Relaxed structures: Pm-3m NiAl(110) on Pm-3m BaSnO3(100)

3 cells of NiAl(110) on 2 of BaSnO3(100), with [1-10] along [010]; the film is strained by +2.0% and −3.8% in the plane and +1.6% along its normal. The learned potential PET-MAD placed the film on the substrate, for up to three pairs of terminations. DFT then relaxed up to 6 Å on each side of the interface, with the rest of the substrate held and the rest of the film rigid, and the same atoms of each slab alone.

The interface (18 Al, 10 Ba, 18 Ni, 30 O and 10 Sn atoms), relaxed in r2SCAN+rVV10:
86
Lattice="4.1233 0 0 0 8.2465 0 0 0 44.8" pbc="T T F"
O 2.059 2.06 6.843
O 2.059 6.183 6.843
Ba 0.001 4.122 6.967
Ba 0.001 8.245 6.967
O 0 2.06 8.904
Sn 2.061 2.059 8.882
O 2.062 4.122 8.904
O 0 6.183 8.904
Sn 2.061 6.183 8.882
O 2.062 8.245 8.904
O 2.061 2.062 10.953
Ba 4.121 4.12 10.982
O 2.061 6.185 10.953
Ba 4.121 8.244 10.982
O 2.062 0 13.016
O 0 2.062 13.016
Sn 2.062 2.062 13.016
O 2.062 4.123 13.016
O 0 6.185 13.016
Sn 2.062 6.185 13.016
Ba 0 0 15.078
O 2.062 2.062 15.078
Ba 0 4.123 15.078
O 2.062 6.185 15.078
O 2.062 0 17.14
O 0 2.062 17.14
Sn 2.062 2.062 17.14
O 2.062 4.123 17.14
O 0 6.185 17.14
Sn 2.062 6.185 17.14
Ba 0 0 19.201
O 2.062 2.062 19.201
Ba 0 4.123 19.201
O 2.062 6.185 19.201
O 2.062 4.123 21.195
O 2.062 0 21.272
O 0.001 2.047 21.278
Sn 2.062 2.082 21.263
O 0.001 6.2 21.278
Sn 2.062 6.165 21.264
Ba 0.001 0 23.199
O 2.063 2.214 23.334
O 2.063 6.033 23.335
Ba 0.001 4.123 23.391
O 2.063 0 24.84
Sn 2.063 1.969 25.395
Sn 2.063 6.277 25.396
O 0.002 2.275 25.544
O 0.002 5.971 25.544
O 2.064 4.123 25.565
Al 0.002 2.673 27.387
Al 0.002 5.57 27.386
Ni 2.064 4.122 27.648
Al 0.002 8.245 27.78
Ni 2.064 1.362 27.879
Ni 2.064 6.881 27.879
Ni 0.003 4.122 29.448
Ni 0.003 1.431 29.703
Al 2.065 2.796 29.737
Al 2.065 5.447 29.737
Ni 0.003 6.812 29.704
Al 2.065 8.245 29.828
Al 0.004 2.772 31.739
Al 0.004 5.471 31.739
Ni 2.065 1.4 31.78
Ni 2.066 4.121 31.821
Ni 2.065 6.843 31.78
Al 0.004 8.245 31.77
Ni 0.003 1.372 33.827
Al 2.065 2.747 33.817
Ni 0.003 4.121 33.827
Al 2.065 5.496 33.817
Ni 0.003 6.87 33.827
Al 2.065 8.245 33.817
Ni 2.069 1.372 35.828
Ni 2.069 4.121 35.828
Ni 2.069 6.87 35.828
Al 0.007 2.747 35.878
Al 0.007 5.496 35.878
Al 0.007 8.245 35.878
Ni 0.007 1.373 37.838
Ni 0.007 4.121 37.838
Ni 0.007 6.87 37.838
Al 2.069 -0.001 37.971
Al 2.069 2.748 37.971
Al 2.069 5.497 37.971

The strained slab of Pm-3m NiAl(110) alone (18 Al and 18 Ni atoms), relaxed in r2SCAN+rVV10:
36
Lattice="4.1233 0 0 0 8.2465 0 0 0 24" pbc="T T F"
Al 0.008 2.744 6.788
Al 0.008 5.493 6.788
Al 0.008 8.242 6.788
Ni 2.07 1.37 6.981
Ni 2.07 4.119 6.981
Ni 2.07 6.868 6.981
Ni 0.009 1.37 8.922
Al 2.07 2.744 8.931
Ni 0.009 4.119 8.922
Al 2.07 5.493 8.931
Ni 0.009 6.868 8.922
Al 2.07 8.242 8.931
Ni 2.07 1.37 10.968
Al 0.008 2.744 10.975
Ni 2.07 4.119 10.968
Al 0.008 5.493 10.975
Ni 2.07 6.868 10.968
Al 0.008 8.242 10.975
Ni 0.007 1.37 13.027
Al 2.069 2.744 13.018
Ni 0.007 4.119 13.027
Al 2.069 5.493 13.018
Ni 0.007 6.867 13.027
Al 2.069 8.242 13.018
Ni 2.073 1.369 15.028
Ni 2.073 4.118 15.028
Ni 2.073 6.867 15.028
Al 0.012 2.744 15.078
Al 0.012 5.493 15.078
Al 0.012 8.242 15.078
Ni 0.011 1.37 17.039
Ni 0.011 4.119 17.039
Ni 0.011 6.868 17.039
Al 2.073 2.745 17.171
Al 2.073 5.494 17.171
Al 2.073 8.243 17.171

The interface (18 Al, 10 Ba, 18 Ni, 30 O and 10 Sn atoms), relaxed in r2SCAN+rVV10:
86
Lattice="4.1233 0 0 0 8.2465 0 0 0 44.8" pbc="T T F"
Sn 2.06 2.06 6.68
O 4.122 2.059 6.662
O 2.064 4.122 6.661
Sn 2.06 6.184 6.68
O 4.122 6.182 6.662
O 2.064 8.245 6.661
O 2.062 2.061 8.706
Ba 4.122 4.12 8.653
O 2.062 6.184 8.706
Ba 4.122 8.243 8.653
O 0.001 2.061 10.762
Sn 2.062 2.06 10.768
O 2.064 4.122 10.763
O 0.001 6.184 10.762
Sn 2.062 6.183 10.768
O 2.064 8.245 10.763
Ba 0 0 12.823
O 2.062 2.062 12.823
Ba 0 4.123 12.823
O 2.062 6.185 12.823
O 2.062 0 14.884
O 0 2.062 14.884
Sn 2.062 2.062 14.884
O 2.062 4.123 14.884
O 0 6.185 14.884
Sn 2.062 6.185 14.884
Ba 0 0 16.946
O 2.062 2.062 16.946
Ba 0 4.123 16.946
O 2.062 6.185 16.946
O 2.062 0 19.008
O 0 2.062 19.008
Sn 2.062 2.062 19.008
O 2.062 4.123 19.008
O 0 6.185 19.008
Sn 2.062 6.185 19.008
Ba 0 0 21.016
Ba 0 4.123 21.033
O 2.062 2.11 21.085
O 2.062 6.137 21.086
O 2.062 0 23.018
O 0.001 2.095 23.139
Sn 2.062 2.06 23.149
O 0.001 6.152 23.138
Sn 2.062 6.187 23.149
O 2.062 4.124 23.275
Ba 0.001 0 24.935
Ba 0.001 4.124 25.113
O 2.062 1.885 25.273
O 2.062 6.362 25.272
Al 2.063 1.522 27.184
Al 2.063 6.723 27.183
Ni 0.002 -0.001 27.895
Ni 0.001 2.704 28.003
Al 2.063 4.123 28.009
Ni 0.001 5.541 28.003
Ni 2.063 -0.001 29.781
Al 0.001 1.345 29.916
Ni 2.063 2.676 29.896
Al 0.001 4.123 29.941
Ni 2.063 5.569 29.896
Al 0.001 6.9 29.916
Al 2.061 1.354 31.93
Ni 4.123 2.736 31.945
Al 2.061 4.122 31.924
Ni 4.123 5.509 31.945
Al 2.061 6.891 31.93
Ni 4.122 -0.001 31.965
Al 4.123 1.374 33.983
Ni 2.06 2.748 33.993
Al 4.123 4.123 33.983
Ni 2.06 5.497 33.993
Al 4.123 6.872 33.983
Ni 2.06 8.246 33.993
Al 2.065 1.374 36.044
Ni 0.003 2.748 35.993
Al 2.065 4.123 36.044
Ni 0.003 5.497 35.993
Al 2.065 6.872 36.044
Ni 0.003 8.245 35.993
Ni 2.065 -0.001 38.004
Ni 2.065 2.748 38.004
Ni 2.065 5.497 38.004
Al 0.003 1.375 38.137
Al 0.003 4.124 38.137
Al 0.003 6.873 38.137
